Relaxed structures: Fm-3m Fe3Si(110) on Fddd Sc2Se3(001)

2 cells of Fe3Si(110) on 1 of Sc2Se3(001), with [1-12] along [110]; the film is strained by −3.1% and −3.4% in the plane and +3.5% along its normal. The learned potential PET-MAD placed the film on the substrate, for up to three pairs of terminations. DFT then relaxed up to 6 Å on each side of the interface, with the rest of the substrate held and the rest of the film rigid, and the same atoms of each slab alone.

The interface (36 Fe, 16 Sc, 24 Se and 12 Si atoms), relaxed in r2SCAN+rVV10:
88
Lattice="6.6451 0 0 2.197 6.2713 0 0 0 48" pbc="T T F"
Se 2.344 1.654 7.273
Se 6.494 4.615 7.27
Sc 4.418 3.141 7.644
Sc 3.322 0.005 9.139
Sc 7.741 3.138 9.129
Se 5.552 1.521 9.278
Se 3.286 4.755 9.281
Se 2.226 1.606 11.089
Se 6.619 4.666 11.088
Sc 4.42 3.136 11.181
Sc 1.099 3.136 13.037
Se 5.53 1.603 13.06
Se 3.312 4.668 13.06
Sc 0 0 14.92
Se 2.2 1.583 14.947
Se 6.643 4.688 14.947
Sc 4.421 3.136 14.974
Se 5.566 1.554 16.834
Se 3.276 4.718 16.834
Sc 1.099 3.136 16.857
Sc 0 0 18.788
Se 2.178 1.582 18.811
Se 6.664 4.689 18.811
Sc 3.322 0 20.671
Se 5.544 1.552 20.698
Sc 1.099 3.136 20.725
Se 3.298 4.719 20.698
Sc 0 0 22.608
Se 2.213 1.532 22.585
Se 6.629 4.739 22.585
Sc 5.523 6.262 24.492
Se 5.542 1.524 24.573
Se 3.327 4.707 24.561
Se 2.206 1.588 26.401
Sc 4.437 3.118 26.381
Se 6.651 4.655 26.419
Sc 2.208 6.239 26.421
Sc 5.519 6.27 28.173
Se 5.566 1.544 28.4
Se 3.332 4.644 28.401
Fe 4.473 0.699 30.446
Fe 6.772 2.333 30.385
Fe 4.475 3.057 30.356
Fe 2.177 3.786 30.386
Fe 4.479 5.415 30.447
Fe 2.252 6.194 30.351
Si 2.286 1.46 30.543
Si 6.662 4.66 30.517
Fe 1.133 0.67 32.426
Si 5.598 1.48 32.44
Fe 3.412 2.286 32.427
Fe 5.559 3.811 32.421
Si 3.37 4.612 32.441
Fe 7.829 5.421 32.419
Fe 1.16 3.047 32.455
Fe 5.582 6.183 32.467
Si 2.284 1.463 34.429
Si 6.701 4.604 34.427
Fe 4.492 0.675 34.468
Fe 6.721 2.257 34.465
Fe 4.493 3.034 34.466
Fe 2.264 3.809 34.465
Fe 4.495 5.391 34.468
Fe 2.268 6.168 34.466
Fe 1.182 0.674 36.485
Si 5.61 1.458 36.485
Fe 3.393 2.242 36.485
Fe 1.176 3.026 36.485
Fe 5.604 3.809 36.485
Si 3.386 4.593 36.485
Fe 7.814 5.377 36.485
Fe 5.597 6.161 36.485
Fe 4.505 0.674 38.538
Si 2.288 1.458 38.538
Fe 6.715 2.242 38.538
Fe 4.498 3.026 38.538
Fe 2.281 3.809 38.538
Si 6.709 4.593 38.538
Fe 4.492 5.377 38.538
Fe 2.274 6.161 38.538
Fe 1.182 0.674 40.591
Si 5.61 1.458 40.591
Fe 3.393 2.242 40.591
Fe 1.176 3.026 40.591
Fe 5.604 3.809 40.591
Si 3.386 4.593 40.591
Fe 7.814 5.377 40.591
Fe 5.597 6.161 40.591

The strained slab of Fm-3m Fe3Si(110) alone (36 Fe and 12 Si atoms), relaxed in r2SCAN+rVV10:
48
Lattice="6.6451 0 0 2.197 6.2713 0 0 0 24" pbc="T T F"
Fe 4.565 0.539 6.897
Si 2.369 1.338 6.9
Fe 6.818 2.137 6.897
Fe 2.341 3.675 6.897
Si 6.79 4.474 6.9
Fe 4.594 5.273 6.897
Fe 4.579 2.907 6.955
Fe 2.355 6.043 6.955
Fe 1.254 0.548 8.937
Fe 3.484 2.13 8.938
Fe 5.675 3.683 8.937
Fe 7.905 5.265 8.938
Si 5.691 1.339 8.976
Fe 1.257 2.906 8.972
Si 3.467 4.474 8.976
Fe 5.678 6.042 8.972
Fe 4.576 0.546 10.993
Si 2.37 1.338 10.964
Fe 6.809 2.13 10.993
Fe 4.58 2.906 10.987
Fe 2.352 3.682 10.993
Si 6.791 4.473 10.964
Fe 4.585 5.265 10.993
Fe 2.356 6.041 10.987
Fe 1.266 0.553 13.026
Si 5.693 1.337 13.026
Fe 3.476 2.121 13.026
Fe 1.259 2.905 13.026
Fe 5.687 3.689 13.026
Si 3.47 4.473 13.026
Fe 7.897 5.257 13.026
Fe 5.68 6.041 13.026
Fe 4.588 0.553 15.079
Si 2.371 1.337 15.079
Fe 6.799 2.121 15.079
Fe 4.582 2.905 15.079
Fe 2.364 3.689 15.079
Si 6.792 4.473 15.079
Fe 4.575 5.257 15.079
Fe 2.358 6.041 15.079
Fe 1.266 0.553 17.132
Si 5.693 1.337 17.132
Fe 3.476 2.121 17.132
Fe 1.259 2.905 17.132
Fe 5.687 3.689 17.132
Si 3.47 4.473 17.132
Fe 7.897 5.257 17.132
Fe 5.68 6.041 17.132
